Relaxed structures: C2/c LaNbO4(22-1) on Pnma TlF3(101)

1 cell of LaNbO4(22-1) on 1 of TlF3(101), with [1-10] along [010]; the film is strained by +2.8% and −4.0% in the plane and +1.7% along its normal. The learned potential PET-MAD placed the film on the substrate, for up to three pairs of terminations. DFT then relaxed up to 6 Å on each side of the interface, with the rest of the substrate held and the rest of the film rigid, and the same atoms of each slab alone.

The interface (60 F, 12 La, 12 Nb, 48 O and 20 Tl atoms), relaxed in r2SCAN+rVV10:
152
Lattice="6.9568 0 0 0 7.6015 0 0 0 51.2" pbc="T T F"
F 1.747 5.576 6.755
F 1.748 1.905 7.272
F 3.817 0.101 7.49
F 6.635 0.087 7.49
Tl 1.744 3.794 8.134
Tl 1.748 7.295 8.164
F 3.975 2.93 8.468
F 6.459 2.922 8.465
F 0.318 5.336 8.829
F 3.163 5.344 8.834
Tl 5.225 0.916 8.947
Tl 5.221 4.47 9.427
F 0.49 0.593 9.849
F 2.993 0.592 9.848
F 5.216 6.55 9.99
F 1.74 3.13 10.235
F 5.211 2.053 10.784
F 1.734 6.14 11.18
F 3.939 4.548 11.289
F 6.496 4.546 11.291
Tl 1.74 0.607 11.74
Tl 1.74 4.158 12.123
F 3.951 7.504 12.347
F 6.484 7.505 12.352
F 0.459 2.311 12.462
F 3.019 2.311 12.462
Tl 5.218 5.632 12.734
Tl 5.218 1.586 13.047
F 0.459 5.236 13.576
F 3.019 5.236 13.576
F 5.218 3.652 13.697
F 1.739 0.139 13.923
F 5.218 6.755 14.586
F 1.739 3.242 14.812
F 3.938 1.658 14.933
F 6.497 1.658 14.933
Tl 1.739 5.308 15.463
Tl 1.739 1.261 15.776
F 3.938 4.583 16.048
F 6.497 4.583 16.048
F 0.459 7.013 16.154
F 3.019 7.013 16.154
Tl 5.218 2.733 16.426
Tl 5.218 6.288 16.739
F 0.459 2.337 17.269
F 3.019 2.337 17.269
F 5.218 0.753 17.39
F 1.739 4.841 17.615
F 5.218 3.856 18.279
F 1.739 0.343 18.505
F 3.938 6.36 18.625
F 6.497 6.36 18.625
Tl 1.739 2.409 19.155
Tl 1.739 5.964 19.468
F 6.496 1.682 19.749
F 3.936 1.697 19.768
F 0.475 4.105 19.85
F 3.008 4.114 19.833
Tl 5.215 7.45 20.124
Tl 5.217 3.396 20.431
F 2.988 7.112 20.874
F 5.258 5.468 21.031
F 0.445 7.065 20.987
F 1.703 1.966 21.381
F 5.249 0.917 22.039
F 1.648 5.136 22.219
F 3.839 3.499 22.257
F 6.416 3.474 22.316
Tl 1.774 7.169 22.824
F 3.921 6.337 23.065
Tl 1.746 3.135 23.193
F 0.486 1.182 23.686
F 2.946 1.161 23.676
F 6.619 6.309 23.701
Tl 5.095 4.654 23.765
Tl 5.304 0.53 24.196
F 4.84 2.633 24.547
F 0.363 3.916 24.647
F 2.933 4.237 24.707
O 4.218 6.863 25.467
F 5.413 4.643 26.01
O 5.991 1.188 26.305
O 1.38 7.026 26.272
O 1.749 2.461 26.702
La 4.161 2.786 27.025
La 0.782 4.761 26.978
Nb 0.727 0.929 27.083
Nb 4.204 6.589 27.286
O 3.158 5.041 27.56
O 3.563 0.623 27.924
O 5.95 6.336 27.882
O 6.306 3.116 28.352
O 0.78 0.651 28.933
O 3.577 3.139 29.399
O 1.178 5.05 29.469
O 3.868 6.334 29.849
Nb 2.898 4.738 30.113
Nb 6.303 2.873 30.215
La 6.378 6.664 30.248
La 2.845 0.972 30.267
O 5.337 1.306 30.612
O 1.046 2.597 30.926
O 5.628 4.451 30.946
O 1.433 7.034 31.649
O 2.904 4.443 31.956
O 3.324 1.398 32.645
O 5.676 7.008 32.602
O 5.951 2.674 32.95
Nb 5.041 1.054 33.255
La 1.468 2.983 33.346
La 4.88 4.86 33.385
Nb 1.31 6.79 33.483
O 0.396 5.173 33.769
O 0.655 0.838 34.12
O 3.03 6.452 34.086
O 3.441 3.404 34.78
O 4.912 0.813 35.087
O 0.727 3.377 35.734
O 5.332 5.369 35.777
O 1.002 6.645 36.081
Nb 0.092 5.026 36.387
La 6.888 1.23 36.517
La 3.476 6.955 36.477
Nb 3.318 3.16 36.614
O 2.404 1.543 36.9
O 5.038 2.821 37.217
O 2.663 4.809 37.251
O 5.449 7.375 37.911
O 6.92 4.784 38.218
O 0.366 1.621 38.917
O 2.723 7.341 38.87
O 3.03 2.931 39.219
Nb 2.078 1.343 39.586
La 5.527 3.279 39.595
La 2.004 5.135 39.634
Nb 5.402 7.082 39.739
O 4.478 5.475 39.937
O 4.737 1.115 40.427
O 0.158 6.691 40.392
O 0.643 3.532 40.931
O 2.044 1.001 41.421
O 4.739 3.556 41.975
O 2.458 5.7 41.989
O 5.17 6.878 42.318
La 4.123 1.503 42.714
Nb 4.169 5.271 42.683
La 0.547 6.993 42.697
Nb 0.606 3.215 42.785
O 6.539 1.655 43.172
O 6.905 4.821 43.436
O 2.262 2.846 43.464
O 3.906 5.353 44.399

The strained slab of C2/c LaNbO4(22-1) alone (12 La, 12 Nb and 48 O atoms), relaxed in r2SCAN+rVV10:
72
Lattice="6.9568 0 0 0 7.6015 0 0 0 32" pbc="T T F"
O 4.368 6.513 6.496
O 1.388 7.044 7.443
O 5.997 1.334 7.477
O 1.73 2.595 7.687
Nb 0.726 1.028 8.123
La 4.173 2.726 8.194
La 0.832 4.866 8.213
Nb 4.157 6.6 8.209
O 3.178 4.985 8.598
O 3.5 0.688 8.925
O 5.869 6.166 8.904
O 6.277 3.24 9.47
O 0.698 0.73 9.985
O 3.567 3.141 10.489
O 1.2 5.137 10.548
O 3.832 6.387 10.973
Nb 2.919 4.773 11.194
La 2.78 0.98 11.319
Nb 6.244 2.907 11.313
La 6.311 6.713 11.281
O 5.283 1.327 11.675
O 0.996 2.647 11.994
O 5.559 4.5 12.019
O 1.383 7.068 12.712
O 2.854 4.477 13.019
O 3.274 1.432 13.709
O 5.626 7.042 13.666
O 5.901 2.708 14.013
Nb 4.991 1.088 14.319
La 1.418 3.017 14.409
La 4.83 4.894 14.449
Nb 1.26 6.824 14.546
O 0.345 5.207 14.832
O 2.98 6.486 15.149
O 0.605 0.872 15.183
O 3.391 3.438 15.843
O 4.862 0.847 16.151
O 0.677 3.411 16.797
O 5.282 5.403 16.84
O 0.952 6.679 17.144
Nb 0.042 5.06 17.45
La 3.426 6.989 17.54
La 6.838 1.264 17.58
Nb 3.268 3.194 17.677
O 2.353 1.577 17.963
O 4.988 2.855 18.28
O 2.613 4.843 18.314
O 5.399 7.409 18.974
O 6.87 4.818 19.282
O 2.672 7.375 19.933
O 0.316 1.655 19.98
O 2.979 2.965 20.282
Nb 2.028 1.377 20.649
La 5.477 3.312 20.658
La 1.953 5.168 20.697
Nb 5.352 7.116 20.802
O 4.427 5.509 21.001
O 4.687 1.149 21.491
O 0.108 6.725 21.456
O 0.593 3.566 21.994
O 1.993 1.035 22.485
O 4.689 3.59 23.038
O 2.408 5.734 23.053
O 5.12 6.912 23.381
Nb 4.119 5.306 23.747
La 4.073 1.537 23.777
Nb 0.556 3.249 23.848
La 0.497 7.027 23.761
O 6.489 1.689 24.235
O 2.211 2.88 24.527
O 6.855 4.855 24.499
O 3.856 5.387 25.463
